Relaxed structures from a DFT study of the aqueous cleavage of the Si-O bond of Si(OH)2F-OSi(OH)3 (a cluster model of SiO2) by HO2⁻ (keeping its O-O bond); 3 further explicit waters

They can include metastable forms and fragments. Learned potentials proposed many of the starting structures.

The reactants' complex (1 F, 12 H, 11 O and 2 Si atoms, charge -1, singlet), relaxed in B3LYP-D4 in a continuum of water:
26
pbc="F F F"
O 0.511 1.513 0.974
Si -0.516 2.089 -0.171
O -2.02 2.087 0.451
O -0.135 3.605 -0.654
O -0.407 1.174 -1.514
Si -0.028 -0.331 -2.049
O 1.441 -0.798 -1.719
O -1.183 -1.382 -1.507
F -0.31 -0.211 -3.643
O 0.202 -2.844 0.379
O 1.598 -2.725 0.026
O 2.813 0.778 -0.114
O -2.726 -0.505 0.748
O -0.296 -0.87 2.132
H 1.436 1.281 0.658
H -2.4 1.182 0.617
H -0.127 4.315 0.005
H 0.085 -2.158 1.094
H -0.804 -2.067 -0.905
H 1.581 -1.989 -0.677
H 2.361 0.153 -0.76
H 3.343 0.211 0.466
H -2.382 -0.831 -0.11
H -2.015 -0.744 1.381
H -0.073 -0.93 3.073
H 0.052 -0.001 1.818

The products' complex (1 F, 12 H, 11 O and 2 Si atoms, charge -1, singlet), relaxed in B3LYP-D4 in a continuum of water:
26
pbc="F F F"
O 3.022 -2.043 -2.32
Si 1.734 -1.414 -1.522
O 0.404 -1.715 -2.427
O 1.619 -2.089 -0.038
O 2.073 0.182 -1.419
Si -0.377 1.948 0.763
O -0.8 3.141 1.859
O -1.469 1.36 -0.375
F 0.234 3.086 -0.357
O -0.531 0.799 3.195
O -1.11 0.721 1.868
O -0.754 -1.913 1.193
O -1.959 -1.185 -1.213
O 1.162 1.269 0.874
H 2.964 -2.958 -2.63
H -0.489 -1.535 -2.036
H 0.75 -2.029 0.453
H -0.481 4.027 1.637
H -1.424 1.837 -1.217
H -2.81 -1.248 -1.671
H -0.853 -0.977 1.5
H -1.324 -1.93 0.397
H -1.875 -0.248 -0.901
H 1.791 0.637 -0.586
H 1.232 0.554 1.524
H -0.728 1.722 3.448

An intermediate (1 F, 12 H, 11 O and 2 Si atoms, charge -1, singlet), relaxed in B3LYP-D4 in a continuum of water:
26
pbc="F F F"
O -0.296 -2.056 0.081
Si -0.794 -1.019 1.248
O -2.421 -0.928 1.216
O -0.346 -1.653 2.693
O -0.093 0.429 1.047
Si 0.408 1.587 -0.042
O 0.827 3.059 0.617
O 0.481 1.214 -1.681
F -1.181 2.17 -0.291
O 2.129 0.961 0.033
O 2.664 0.988 1.379
O -3.205 0.431 -1
O 2.263 -1.675 -0.609
O -1.218 -0.924 -2.426
H 0.67 -2.01 -0.166
H -2.818 -0.453 0.438
H -0.55 -1.155 3.499
H 1.747 3.101 0.915
H 1.343 0.899 -1.993
H 2.061 0.392 1.863
H -2.631 1.198 -0.8
H -2.654 -0.091 -1.63
H 2.901 -2.098 -0.015
H 2.307 -0.706 -0.395
H -0.626 -0.15 -2.3
H -0.968 -1.509 -1.682
